Relaxed surfaces of NiAgPd2O6 (Cmmm)

Miller indices refer to the conventional cell with roughly a = 7.3 Å, b = 10.1 Å, c = 3.1 Å. A slab's termination, or an adsorbate's site, needn't be the most stable one. Unless it was free, the lattice is the bulk crystal's, which may come from another functional.

A (110) slab (4 Ag, 4 Ni, 24 O and 8 Pd atoms, net moment 1.1 μB), relaxed in r2SCAN with the first 16 atoms held:
40
Lattice="6.2075 0 0 -3.1037 6.0866 0 0 0 24.4838" pbc="T T F"
O 0 3.735 10.795
O 3.104 3.735 10.795
Ni 0 1.944 11.156
Ni 3.104 1.944 11.156
Pd -1.552 4.987 11.156
Pd 1.552 4.987 11.156
O 0 0.153 11.516
O 3.104 0.153 11.516
O 0 2.175 12.968
O 3.104 2.175 12.968
O -1.552 4.714 13.145
O 1.552 4.714 13.145
Pd 1.552 2.916 14.04
Pd 4.656 2.916 14.04
Ag 0 5.959 14.04
Ag 3.104 5.959 14.04
O 0 0.392 7.249
O 3.104 0.388 7.251
O 1.558 2.849 7.499
O 4.649 2.849 7.499
Ag 0 4.026 8.216
Ag 3.104 4.026 8.22
Pd 1.552 1.024 8.306
Pd 4.655 1.024 8.306
O -1.556 5.227 9.11
O 1.556 5.227 9.11
O 0 1.7 9.384
O 3.104 1.695 9.386
O 1.552 1.102 14.975
O 4.656 1.102 14.975
O 0 3.687 15.104
O 3.104 3.697 15.102
Ni 0 3.853 16.862
Ni 3.104 3.862 16.856
Pd 1.55 0.877 17.106
Pd 4.658 0.877 17.106
O 0 5.62 17.161
O 3.104 5.619 17.194
O 0 2.171 17.422
O 3.104 2.173 17.389

A (021) slab (4 Ag, 4 Ni, 24 O and 8 Pd atoms), relaxed in r2SCAN:
40
Lattice="6.8323 0 0 -3.1419 6.067 0 0 0 23.6091" pbc="T T F"
O 1.039 1.993 7.304
O 2.398 4.228 7.304
O -0.519 4.472 7.303
Ag -2.319 5.566 7.679
Pd -0.715 2.586 7.872
Ni 2.579 2.587 7.945
Pd 1.065 5.513 7.872
O 5.859 0.592 8.291
O 2.848 0.849 8.53
O 4.246 3.147 8.53
O -0.401 2.838 9.959
O 0.986 5.118 9.959
O -1.964 5.35 10.018
Ag 6.203 0.383 10.442
Pd 2.762 0.385 10.503
Ni 1.184 3.436 10.549
Pd 4.619 3.437 10.503
O 4.383 1.49 10.999
O 1.41 1.729 11.148
O 2.803 4.02 11.148
O -1.828 3.699 12.459
O -0.434 5.989 12.459
O 6.567 0.162 12.608
Pd 1.355 1.266 13.104
Ni -0.208 4.282 13.058
Pd 3.189 4.282 13.104
Ag 4.747 1.269 13.164
O 2.939 2.368 13.589
O -0.01 2.6 13.647
O 1.377 4.88 13.647
O 1.269 0.802 15.076
O 3.562 4.571 15.076
O 5.091 1.059 15.314
Pd -0.089 2.205 15.735
Ni -1.603 5.131 15.661
Pd 1.691 5.132 15.735
Ag 3.294 2.152 15.929
O 1.495 3.246 16.304
O -1.422 3.491 16.302
O -0.063 5.725 16.302

A (120) slab (12 Ag, 12 Ni, 72 O and 24 Pd atoms, net moment 3 μB), relaxed in r2SCAN with the first 48 atoms held:
120
Lattice="6.2075 0 0 0 17.3052 0 0 0 27.0587" pbc="T T F"
O 0 11.091 11.257
O 3.104 11.091 11.257
Ag 0 8.563 11.501
Ag 3.104 8.563 11.501
Ni 0 17.216 11.501
Ni 3.104 17.216 11.501
O 0 6.036 11.744
O 3.104 6.036 11.744
O 0 1.719 11.758
O 3.104 1.719 11.758
O 1.552 13.426 12.271
O 4.656 13.426 12.271
Pd 1.552 2.78 12.515
Pd 4.656 2.78 12.515
Pd 1.552 11.432 12.515
Pd 4.656 11.432 12.515
O 1.552 9.439 12.759
O 4.656 9.439 12.759
O 0 3.841 13.272
O 3.104 3.841 13.272
O 0 16.829 13.286
O 3.104 16.829 13.286
Ni 0 5.649 13.529
Ni 3.104 5.649 13.529
Ag 0 14.302 13.529
Ag 3.104 14.302 13.529
O 0 7.458 13.787
O 3.104 7.458 13.787
O 0 11.774 13.773
O 3.104 11.774 13.773
O 1.552 1.859 14.3
O 4.656 1.859 14.3
Pd 1.552 8.518 14.544
Pd 4.656 8.518 14.544
Pd 1.552 17.171 14.544
Pd 4.656 17.171 14.544
O 1.552 15.178 14.788
O 4.656 15.178 14.788
O 0 5.263 15.315
O 3.104 5.263 15.315
O 0 9.579 15.301
O 3.104 9.579 15.301
Ag 0 2.735 15.558
Ag 3.104 2.735 15.558
Ni 0 11.388 15.558
Ni 3.104 11.388 15.558
O 0 0.208 15.801
O 3.104 0.208 15.801
O 0 17.226 7.31
O 3.104 17.26 7.301
O 0 8.89 7.74
O 3.104 8.882 7.733
Pd 1.549 10.158 7.827
Pd 4.658 10.158 7.827
O 0 11.432 7.824
O 3.104 11.412 7.836
O 1.527 2.003 8.321
O 4.68 2.003 8.321
Pd 1.554 17.273 8.522
Pd 4.654 17.273 8.522
Ni 0 7.376 8.728
Ni 3.104 7.378 8.731
O 1.641 15.351 8.72
O 4.567 15.351 8.72
O 0 5.524 9.209
O 3.104 5.525 9.211
Ag 0 2.81 9.426
Ag 3.104 2.816 9.403
Ni 0 11.652 9.565
Ni 3.104 11.652 9.568
O 0 0.241 9.75
O 3.104 0.276 9.749
O 0 13.414 9.653
O 3.104 13.398 9.688
O 1.55 7.587 9.938
O 4.658 7.587 9.938
Pd 1.554 14.434 10.442
Pd 4.653 14.434 10.442
Pd 1.55 5.638 10.509
Pd 4.657 5.638 10.509
O 1.546 3.661 10.683
O 4.662 3.661 10.683
O 0 15.43 11.249
O 3.104 15.429 11.26
O 0 13.195 15.831
O 3.104 13.194 15.83
O 1.549 7.578 16.408
O 4.659 7.578 16.408
Pd 1.55 5.555 16.582
Pd 4.658 5.555 16.582
Pd 1.552 14.218 16.633
Pd 4.656 14.218 16.633
O 1.521 3.536 16.767
O 4.687 3.536 16.767
O 0 10.972 17.297
O 3.104 10.966 17.298
O 0 15.293 17.444
O 3.104 15.289 17.441
Ni 0 17.065 17.506
Ni 3.104 17.058 17.507
Ag 0 8.42 17.639
Ag 3.104 8.42 17.646
O 0 5.742 17.816
O 3.104 5.731 17.815
O 1.554 13.24 18.349
O 4.653 13.24 18.349
O 0 1.282 18.42
O 3.104 1.273 18.42
Pd 1.551 11.253 18.528
Pd 4.657 11.253 18.528
Pd 1.556 2.582 18.705
Pd 4.652 2.582 18.705
O 1.54 9.264 18.727
O 4.667 9.264 18.727
O 0 3.673 19.258
O 3.104 3.67 19.259
O 0 11.48 19.774
O 3.104 11.472 19.774
Ag 0 13.8 19.891
Ag 3.104 13.791 19.901

A (310) slab (10 Ag, 10 Ni, 60 O and 20 Pd atoms, net moment 1.5 μB), relaxed in r2SCAN with the first 40 atoms held:
100
Lattice="6.2075 0 0 -3.1037 15.2501 0 0 0 27.4181" pbc="T T F"
Ni 0 3.981 11.804
Ni 3.104 3.981 11.804
Pd -1.552 11.606 11.804
Pd 1.552 11.606 11.804
O 0 12.698 12.516
O 3.104 12.698 12.516
O 1.552 7.298 12.598
O 4.656 7.298 12.598
O 0 2.46 12.815
O 3.104 2.46 12.815
Pd 1.552 1.164 12.955
Pd 4.656 1.164 12.955
Ag 0 8.789 12.955
Ag 3.104 8.789 12.955
O 0 15.118 13.095
O 3.104 15.118 13.095
O -1.552 10.28 13.312
O 1.552 10.28 13.312
O 0 4.88 13.394
O 3.104 4.88 13.394
Pd 1.552 5.972 14.106
Pd 4.656 5.972 14.106
Ni 0 13.597 14.106
Ni 3.104 13.597 14.106
O 0 7.064 14.818
O 3.104 7.064 14.818
O 1.552 1.663 14.9
O 4.656 1.663 14.9
O 0 12.075 15.117
O 3.104 12.075 15.117
Ag 0 3.154 15.257
Ag 3.104 3.154 15.257
Pd -1.552 10.78 15.257
Pd 1.552 10.78 15.257
O 0 9.484 15.397
O 3.104 9.484 15.397
O 1.552 4.646 15.614
O 4.656 4.646 15.614
O 0 14.496 15.696
O 3.104 14.496 15.696
O 3.104 13.2 7.634
O 0 13.186 7.771
Ni 3.104 14.893 7.959
Pd -1.522 12.037 8.179
Pd 1.522 12.037 8.179
O 0 10.742 8.359
O 3.104 10.8 8.383
O 0 1.254 8.601
O 3.104 1.139 8.739
Pd 1.578 2.063 9.587
Pd 4.629 2.063 9.587
Ni 0 9.555 9.629
Ni 3.104 9.565 9.614
O 0 7.848 10.025
O 3.104 7.854 10.019
O 0 3.122 10.223
O 3.104 3.118 10.234
O -1.545 12.848 10.219
O 1.545 12.848 10.219
Ag 0 14.36 10.547
Pd 1.552 6.687 10.608
Pd 4.656 6.687 10.608
Ag 3.104 14.319 10.701
O 0 5.456 10.781
O 3.104 5.453 10.776
O 1.539 0.622 10.989
O 4.669 0.622 10.989
O 0 10.489 11.125
O 3.104 10.493 11.118
Pd 1.586 0.252 16.408
Pd 4.622 0.252 16.408
Ni 0 7.994 16.377
Ni 3.104 7.996 16.365
O 3.104 1.253 17.166
O -1.532 11.342 17.241
O 1.532 11.342 17.241
O 3.104 6.513 17.348
O 0 1.062 17.353
O 0 6.519 17.359
Pd 1.582 5.295 17.569
Pd 4.626 5.295 17.569
Ag 0 12.763 17.626
Ag 3.104 12.795 17.651
O 3.104 4.075 17.855
O 0 8.92 17.92
O 3.104 8.909 17.917
O -1.492 14.143 17.87
O 1.492 14.143 17.87
O 0 4.157 18.077
Ni 0 2.477 18.281
Pd -1.549 9.93 18.683
Pd 1.549 9.93 18.683
O 3.104 10.911 19.43
O 1.57 5.918 19.496
O 4.637 5.918 19.496
O 0 10.897 19.456
Ag 0 7.227 19.79
Ag 3.104 7.235 19.807
O -1.55 8.534 20.136
O 1.55 8.534 20.136
